Relaxed structures: Ia-3 Y2O3(110) on I-43d Bi4Si3O12(110)

1 cell of Y2O3(110) on 1 of Bi4Si3O12(110), with [1-11] along [1-1-1]; the film is strained by −3.3% and −3.3% in the plane and +3.1% along its normal. The learned potential PET-MAD placed the film on the substrate, for up to three pairs of terminations. DFT then relaxed up to 6 Å on each side of the interface, with the rest of the substrate held and the rest of the film rigid, and the same atoms of each slab alone.

The interface (20 Bi, 120 O, 15 Si and 40 Y atoms), relaxed in r2SCAN+rVV10:
195
Lattice="8.8671 0 0 -2.9557 8.3599 0 0 0 50.4" pbc="T T F"
O -1.236 4.658 6.612
Bi 5.412 4.82 7.327
O 4.098 3.221 7.571
O -0.188 2.297 7.755
Si -0.736 3.811 7.886
Bi 0.673 7.048 8.228
O 4.181 0.701 8.479
O 6.651 3.698 8.651
O 4.493 8.1 8.727
Si 3.809 2.229 8.826
O 0.283 4.697 8.833
Bi 0.358 1.004 9.274
O 2.231 2.367 9.263
O 2.39 6.398 9.255
O 4.858 5.55 9.408
Si 3.929 6.907 9.631
O -0.508 7.369 9.946
O 4.603 2.641 10.212
Bi 1.614 4.24 10.513
Bi 6.086 4.132 10.799
O 0.068 2.558 11.012
O 3.819 7.352 11.195
Si -0.735 6.8 11.465
Bi 4.887 0.674 11.731
O 0.095 5.418 11.704
O 6.554 6.495 11.671
O 6.561 2.07 12.003
O 4.516 4.595 12.255
Si -0.73 2.074 12.393
O -0.198 7.901 12.545
O -0.198 0.612 12.809
Bi 4.912 6.947 13.02
O 3.863 2.047 13.09
O 2.121 4.018 13.059
Si 3.695 3.657 13.288
O 2.758 8.207 13.604
O -0.571 3.067 13.678
Bi 1.957 0.736 14.193
Bi 0.479 4.916 14.193
O -2.049 7.246 14.707
O 4.236 4.027 14.781
Si 2.217 7.837 15.098
O 2.385 6.227 15.296
O 0.643 8.198 15.326
Bi 6.39 2.767 15.366
O -1.676 4.792 15.576
O 1.28 3.721 15.841
Si -2.217 6.27 16.003
O 6.037 0.357 16.165
O 5.076 6.287 16.429
Bi 3.434 4.857 16.64
O 1.604 1.249 16.679
O 8.032 2.234 16.71
Si 0.739 2.612 16.908
O 5.34 3.246 17.224
O -1.352 6.754 17.298
Bi 2.997 0 17.813
Bi 7.431 0 17.813
O 3.081 6.754 18.327
O 0.907 3.246 18.401
Si 5.172 2.612 18.718
O 6.037 1.249 18.946
O 3.599 2.234 18.916
Bi -0.999 4.857 18.986
O 0.643 6.287 19.196
O 1.654 0.34 19.526
Si 2.223 6.243 19.589
O 5.643 3.809 19.7
O 2.771 4.76 19.973
O -2.132 6.228 20.222
Bi 1.961 2.744 20.269
O 5.117 8.283 20.384
Si -2.203 7.822 20.576
O -0.103 4.248 20.937
O 2.44 7.19 20.893
Bi 4.844 4.938 21.311
Bi 6.417 0.647 21.609
O 3.755 3.178 22.007
O -1.657 8.003 22.101
O 6.439 3.86 22.236
Bi 0.431 6.884 22.238
O 3.919 0.638 22.302
Si -0.81 3.909 22.392
O -0.357 2.396 22.78
O 4.029 7.64 23.137
Si 3.849 2.011 23.158
O -0.485 5.086 23.488
Bi 0.657 0.983 24.108
O 5.182 2.046 24.087
O 2.516 2.194 24.11
O 1.597 6.808 24.095
O 3.83 5.275 24.294
Si 3.226 6.823 24.333
Bi 5.792 4.363 24.705
O 3.621 7.595 25.689
O 8.175 1.25 25.904
Y 2.539 3.67 25.935
Y 0.063 5.901 25.89
O -1.052 8.026 25.915
O 0.337 3.738 26.033
Y 5.94 1.37 26.186
O 4.783 3.418 26.344
O 6.667 5.504 26.353
O 2.131 5.607 26.536
Y 5.699 7.512 26.643
Y -0.024 2.449 27.748
O 4.845 0.392 27.755
O 2.265 2.539 27.822
Y 2.648 0.3 28.015
O 6.673 2.427 28.095
Y 5.71 4.464 28.181
O 4.643 6.375 28.182
O 0.139 6.496 28.272
Y 2.467 6.658 28.344
O 0.422 0.298 28.416
Y 5.456 1.46 29.752
O 0.194 3.255 29.866
O 4.642 3.566 29.914
O 6.645 5.52 29.907
Y 2.472 3.15 30.012
O 3.286 1.01 30.135
O 2.177 5.327 30.144
Y 5.466 7.396 30.068
O 3.326 7.878 30.203
Y -0.08 5.453 30.276
O 0.424 0.315 31.635
O 6.374 2.128 31.721
Y 5.787 4.351 31.687
O 0.502 6.884 31.892
Y -0.261 2.415 31.957
O 4.889 6.305 32.024
Y 2.696 6.595 31.958
Y 2.558 0.477 32.227
O 1.972 2.702 32.193
O -0.944 4.513 32.279
Y 5.484 7.755 33.613
O 5.023 3.8 33.744
O 2.054 5.322 33.73
O 3.213 7.86 33.772
Y 5.865 1.672 33.886
Y -0.09 5.788 33.887
O 3.716 1.234 34.001
O 8.154 1.588 34.03
O -1.246 7.654 34.044
Y 2.859 3.338 34.159
O -1.009 4.558 35.494
Y 2.885 6.519 35.545
O 5.177 6.706 35.58
O 1.692 2.294 35.75
Y 2.697 0.322 35.817
Y 5.65 4.505 35.816
O 0.745 6.71 35.885
O 6.125 2.302 36.051
Y -0.451 2.492 36.085
O 3.444 4.45 36.138
Y -0.426 5.668 37.474
O 3.683 1.353 37.588
O 3.149 7.421 37.602
O -1.28 7.774 37.631
Y 2.525 3.219 37.744
Y 5.437 7.336 37.745
O 8.089 1.15 37.86
O 0.381 3.687 37.902
O 6.279 5.207 37.889
Y 5.821 1.254 38.019
O 3.393 4.499 39.335
Y 2.831 0.161 39.413
O 0.454 6.303 39.441
O 6.415 2.705 39.614
O 1.933 2.116 39.727
Y -0.265 2.396 39.668
Y 2.696 6.603 39.659
Y 5.509 4.667 39.914
O 4.933 6.893 39.931
O 4.972 0.343 40.009
Y 2.504 3.546 41.329
O 0.252 3.672 41.443
O 7.98 1.133 41.477
O -0.91 7.959 41.466
Y -0.078 5.829 41.62
Y 5.843 1.597 41.676
O 4.665 3.468 41.739
O 2.235 5.772 41.712
O 6.621 5.408 41.754
Y 5.76 7.502 42.038
O 4.915 0.315 43.167
Y -0.03 2.278 43.216
O 2.232 2.497 43.224
Y 2.66 0.325 43.438
Y 5.603 4.448 43.372
O 6.782 2.731 43.603
O 4.549 6.325 43.583
Y 2.418 6.7 43.637
O 0.261 6.458 43.725
O 0.537 0.291 43.78

The strained slab of Ia-3 Y2O3(110) alone (60 O and 40 Y atoms), relaxed in r2SCAN+rVV10:
100
Lattice="8.8671 0 0 -2.9557 8.3599 0 0 0 32" pbc="T T F"
O 7.83 0.984 7.126
O 0.372 3.709 7.18
Y 2.531 3.706 7.162
O -0.787 7.983 7.181
O 4.651 3.348 7.326
Y 5.84 1.586 7.423
Y -0.03 5.883 7.374
O 2.262 5.753 7.488
O 6.754 5.498 7.555
Y 5.938 7.538 7.614
Y -0.075 2.343 8.815
O 4.917 0.374 8.888
O 2.242 2.57 8.975
Y 5.627 4.521 9.101
Y 2.713 0.34 9.194
O 6.638 2.517 9.22
O 4.661 6.502 9.151
O 0.517 0.27 9.498
O 0.236 6.499 9.469
Y 2.532 6.673 9.5
Y 5.484 1.506 10.885
O 0.175 3.214 10.952
O 4.626 3.592 11.007
O 6.632 5.513 10.957
Y 2.474 3.157 11.142
Y 5.494 7.387 11.128
O 3.339 1.034 11.282
O 2.178 5.322 11.255
O 3.346 7.88 11.3
Y -0.103 5.41 11.396
O 0.421 0.313 12.732
O 6.37 2.126 12.819
Y 5.783 4.349 12.784
O 0.499 6.882 12.99
Y -0.264 2.413 13.054
O 4.886 6.303 13.121
Y 2.693 6.593 13.055
Y 2.555 0.475 13.325
O 1.969 2.7 13.29
O -0.948 4.511 13.376
Y 5.48 7.753 14.71
O 5.02 3.798 14.841
O 2.051 5.32 14.828
O 3.209 7.858 14.869
Y 5.862 1.67 14.983
Y -0.094 5.786 14.985
O 3.712 1.232 15.098
O 8.15 1.586 15.127
O -1.25 7.652 15.141
Y 2.856 3.336 15.257
O -1.013 4.556 16.591
Y 2.882 6.516 16.642
O 5.174 6.704 16.677
O 1.689 2.292 16.847
Y 2.693 0.32 16.914
Y 5.646 4.503 16.913
O 0.741 6.708 16.982
O 6.121 2.3 17.148
Y -0.454 2.49 17.183
O 3.44 4.448 17.235
Y -0.429 5.666 18.571
O 3.679 1.351 18.685
O 3.145 7.419 18.699
O -1.284 7.772 18.728
Y 2.522 3.217 18.841
Y 5.434 7.334 18.842
O 8.086 1.148 18.958
O 0.377 3.685 19
O 6.275 5.205 18.986
Y 5.818 1.252 19.116
O 3.389 4.497 20.432
Y 2.827 0.159 20.51
O 0.451 6.301 20.538
O 6.411 2.703 20.712
O 1.93 2.114 20.824
Y -0.268 2.394 20.765
Y 2.693 6.601 20.756
Y 5.506 4.665 21.011
O 4.929 6.891 21.028
O 4.969 0.341 21.106
Y 2.5 3.544 22.427
O 0.248 3.67 22.541
O 7.976 1.131 22.574
O -0.913 7.957 22.563
Y -0.082 5.827 22.717
Y 5.84 1.595 22.774
O 4.662 3.466 22.836
O 2.231 5.769 22.809
O 6.618 5.406 22.852
Y 5.756 7.5 23.135
O 4.912 0.313 24.264
Y -0.034 2.276 24.313
O 2.228 2.495 24.321
Y 2.656 0.323 24.535
Y 5.599 4.446 24.469
O 6.779 2.729 24.7
O 4.545 6.323 24.68
Y 2.414 6.698 24.734
O 0.258 6.456 24.822
O 0.534 0.289 24.878

The interface (20 Bi, 120 O, 15 Si and 40 Y atoms), relaxed in r2SCAN+rVV10:
195
Lattice="8.8671 0 0 -2.9557 8.3599 0 0 0 50.4" pbc="T T F"
O -1.236 4.658 6.598
Bi 5.412 4.82 7.313
O 4.098 3.221 7.557
O -0.188 2.297 7.741
Si -0.736 3.811 7.872
Bi 0.673 7.048 8.214
O 4.181 0.701 8.465
O 6.651 3.698 8.637
O 4.493 8.1 8.713
Si 3.809 2.229 8.812
O 0.283 4.697 8.819
O 2.231 2.367 9.249
O 2.39 6.398 9.241
Bi 0.358 1.004 9.26
O 4.858 5.55 9.394
Si 3.929 6.907 9.617
O -0.508 7.369 9.932
O 4.603 2.641 10.198
Bi 1.614 4.24 10.499
Bi 6.086 4.132 10.784
O 0.068 2.558 10.998
O 3.819 7.352 11.181
Si -0.735 6.8 11.451
Bi 4.887 0.674 11.717
O 0.095 5.418 11.69
O 6.554 6.495 11.657
O 6.561 2.07 11.989
O 4.516 4.595 12.241
Si -0.73 2.074 12.378
O -0.198 7.901 12.53
O -0.198 0.612 12.795
O 2.121 4.018 13.045
Bi 4.912 6.947 13.006
O 3.863 2.047 13.076
Si 3.695 3.657 13.274
O 2.758 8.207 13.59
O -0.571 3.067 13.664
Bi 1.957 0.736 14.179
Bi 0.479 4.916 14.179
O -2.049 7.246 14.693
O 4.236 4.027 14.767
Si 2.217 7.837 15.084
O 2.385 6.227 15.282
O 0.643 8.198 15.312
Bi 6.39 2.767 15.351
O -1.676 4.792 15.562
O 1.28 3.721 15.827
Si -2.217 6.27 15.989
O 6.037 0.357 16.15
O 5.076 6.287 16.415
Bi 3.434 4.857 16.626
O 1.604 1.249 16.665
O 8.032 2.234 16.696
Si 0.739 2.612 16.894
O 5.34 3.246 17.21
O -1.352 6.754 17.284
Bi 2.997 0 17.799
Bi 7.431 0 17.799
O 3.081 6.754 18.313
O 0.907 3.246 18.387
Si 5.172 2.612 18.704
O 6.037 1.249 18.932
O 3.599 2.234 18.902
Bi -0.999 4.857 18.971
O 0.643 6.287 19.182
O 1.666 0.325 19.545
O 5.662 3.845 19.639
Si 2.213 6.265 19.588
O 2.756 4.782 19.983
O -2.109 6.21 20.248
Bi 1.972 2.736 20.251
O 5.16 8.244 20.49
Si -2.142 7.803 20.643
O -0.111 4.177 20.906
O 2.413 7.239 20.875
Bi 4.852 4.939 21.244
Bi 6.441 0.578 21.668
O 3.936 3.013 21.709
O -1.556 7.973 22.15
O 6.432 3.905 22.216
Si -0.826 3.912 22.349
Bi 0.428 6.898 22.419
O 4.03 0.605 22.69
O -0.443 2.395 22.854
Si 3.87 2.162 23.108
O 3.876 7.576 23.265
O -0.471 5.024 23.479
O 2.498 2.673 23.815
O 5.097 2.454 24.13
O 1.543 6.596 24.359
Bi 0.698 1.71 24.471
O 3.947 5.261 24.525
Si 3.171 6.723 24.479
Bi 6.029 4.526 24.704
O 0.791 3.377 25.767
O 3.48 7.557 25.84
Y 5.622 1.294 26.049
Y 3.047 3.499 26.094
O -1.959 6.023 26.134
O 3.405 1.274 26.173
O 7.877 1.484 26.229
Y 0.312 5.58 26.347
Y 5.617 7.731 26.52
O 5.353 3.568 26.558
O 2.34 5.326 26.915
Y 0.168 2.455 27.924
O 0.881 0.303 28.097
O 5.42 0.686 28.138
Y 3.092 0.713 28.226
O -0.618 4.449 28.207
O 4.907 6.646 28.185
O 0.472 6.91 28.228
O 2.302 2.825 28.327
Y 6.113 4.834 28.255
Y 2.727 6.794 28.429
O 5.218 3.596 29.81
O 8.127 1.818 29.896
Y 5.736 7.917 29.935
O 2.173 5.394 30.092
Y 0.007 5.676 30.105
Y 5.875 1.48 30.162
O 6.689 5.955 30.201
O 3.651 1.21 30.396
Y 3.063 3.43 30.378
O 3.626 7.762 30.483
Y 6.061 4.518 31.798
O 0.612 0.113 31.927
O 0.624 6.954 31.913
O -0.535 4.415 31.956
Y -0.231 2.242 32.07
Y 2.769 6.484 32.069
O 6.348 2.326 32.213
O 1.919 2.68 32.185
O 3.925 4.618 32.227
Y 2.774 0.577 32.343
Y -0.206 5.757 33.729
O 3.687 7.715 33.677
O 6.368 5.569 33.763
O 3.943 1.619 33.934
Y 2.939 3.591 33.999
Y 5.895 7.769 33.999
O 1.934 5.562 34.066
O -0.49 1.611 34.235
Y 6.084 1.421 34.269
O -0.766 7.825 34.32
Y 3.104 6.606 35.655
O 1.953 2.561 35.772
O 3.96 4.5 35.813
O -0.472 4.853 35.786
Y 3.107 0.695 35.929
Y 6.109 4.938 35.928
O 6.412 2.765 36.043
O 5.252 0.227 36.086
O 5.267 7.067 36.072
Y -0.186 2.659 36.201
O -0.702 7.778 37.536
Y 2.804 3.743 37.587
O 2.217 5.967 37.622
O 8.086 1.21 37.792
Y 5.892 1.5 37.859
O 3.699 1.789 37.926
Y -0.016 5.679 37.858
O 6.616 5.392 38.093
Y 6.031 7.616 38.127
O 0.668 3.581 38.179
Y 3.097 0.319 39.519
O 6.549 2.786 39.61
O 3.584 4.301 39.628
O 5.381 0.228 39.654
Y -0.17 2.299 39.789
Y 2.722 6.422 39.77
O 4.875 6.86 39.905
O 0.964 0.423 39.952
Y 5.733 4.771 40.029
O 0.424 6.48 39.961
O 3.436 1.397 41.449
Y 5.735 1.571 41.417
O 0.76 3.542 41.419
Y 2.958 3.604 41.723
O -1.982 5.783 41.688
O 7.865 1.409 41.766
Y 5.881 7.789 41.814
O 2.494 5.839 41.942
O 5.163 3.633 42.021
Y 0.169 5.615 42.104
Y 0.275 2.45 43.309
O 1.088 0.406 43.361
O 5.467 0.669 43.427
Y 3.172 0.788 43.547
Y 6.08 4.847 43.492
O 4.905 6.62 43.588
O 2.421 2.891 43.732
O 0.622 6.972 43.743
O -0.797 4.254 43.792
Y 2.78 6.981 43.761

The strained slab of Ia-3 Y2O3(110) alone (60 O and 40 Y atoms), relaxed in r2SCAN+rVV10:
100
Lattice="8.8671 0 0 -2.9557 8.3599 0 0 0 32" pbc="T T F"
O 0.802 3.563 7.117
O 3.467 1.382 7.184
O 7.753 1.232 7.327
Y 5.628 1.605 7.275
O -1.821 6.01 7.303
Y 2.921 3.599 7.474
Y 5.853 7.716 7.535
Y 0.227 5.548 7.696
O 2.494 5.769 7.682
O 5.175 3.575 7.757
Y 0.105 2.414 8.864
O 0.96 0.321 9.148
O 5.434 0.688 9.194
Y 6.1 4.872 9.24
O 4.917 6.741 9.168
Y 3.128 0.74 9.288
O 2.296 2.869 9.442
O -0.631 4.404 9.426
O 0.507 6.944 9.462
Y 2.754 6.825 9.582
O 5.225 3.614 10.895
O 8.137 1.803 10.973
Y 5.76 7.942 10.99
Y 5.904 1.516 11.246
O 2.187 5.385 11.175
Y -0.012 5.666 11.24
O 6.667 5.976 11.287
O 3.66 1.214 11.463
Y 3.085 3.432 11.494
O 3.64 7.772 11.565
Y 6.069 4.523 12.887
O 0.619 0.118 13.016
O -0.528 4.42 13.045
O 0.632 6.959 13.002
Y -0.224 2.248 13.159
Y 2.776 6.49 13.158
O 6.355 2.331 13.302
O 1.926 2.686 13.274
O 3.932 4.623 13.316
Y 2.781 0.582 13.432
Y -0.199 5.762 14.818
O 3.694 7.72 14.766
O 6.376 5.574 14.852
O 3.95 1.624 15.023
Y 2.947 3.596 15.088
Y 5.902 7.774 15.088
O 1.942 5.567 15.155
O -0.482 1.616 15.324
Y 6.091 1.427 15.358
O -0.759 7.83 15.409
Y 3.111 6.611 16.744
O 1.961 2.566 16.861
O 3.967 4.505 16.902
O -0.464 4.858 16.875
Y 3.115 0.7 17.018
Y 6.116 4.943 17.017
O 6.419 2.77 17.132
O 5.259 0.232 17.175
O 5.274 7.072 17.161
Y -0.178 2.664 17.29
O -0.694 7.783 18.625
Y 2.811 3.749 18.676
O 2.224 5.972 18.711
O 8.093 1.215 18.881
Y 5.899 1.505 18.948
Y -0.009 5.684 18.947
O 3.706 1.795 19.015
O 6.624 5.397 19.182
Y 6.039 7.621 19.216
O 0.675 3.586 19.268
Y 3.105 0.324 20.608
O 5.388 0.233 20.743
O 6.557 2.791 20.699
O 3.592 4.306 20.717
Y -0.162 2.304 20.878
Y 2.729 6.427 20.859
O 0.972 0.428 21.041
O 0.431 6.485 21.05
O 4.882 6.865 20.994
Y 5.741 4.776 21.118
O 3.443 1.402 22.538
Y 5.742 1.576 22.506
O 0.767 3.547 22.508
Y 2.966 3.609 22.812
O -1.975 5.788 22.777
O 7.873 1.414 22.855
Y 5.889 7.794 22.902
O 2.501 5.844 23.031
O 5.171 3.638 23.11
Y 0.176 5.62 23.193
Y 0.282 2.455 24.398
O 1.095 0.411 24.45
O 5.474 0.674 24.516
Y 3.18 0.793 24.636
Y 6.088 4.852 24.581
O 4.912 6.625 24.677
O 2.428 2.896 24.822
O 0.629 6.977 24.832
Y 2.787 6.986 24.85
O -0.789 4.259 24.881
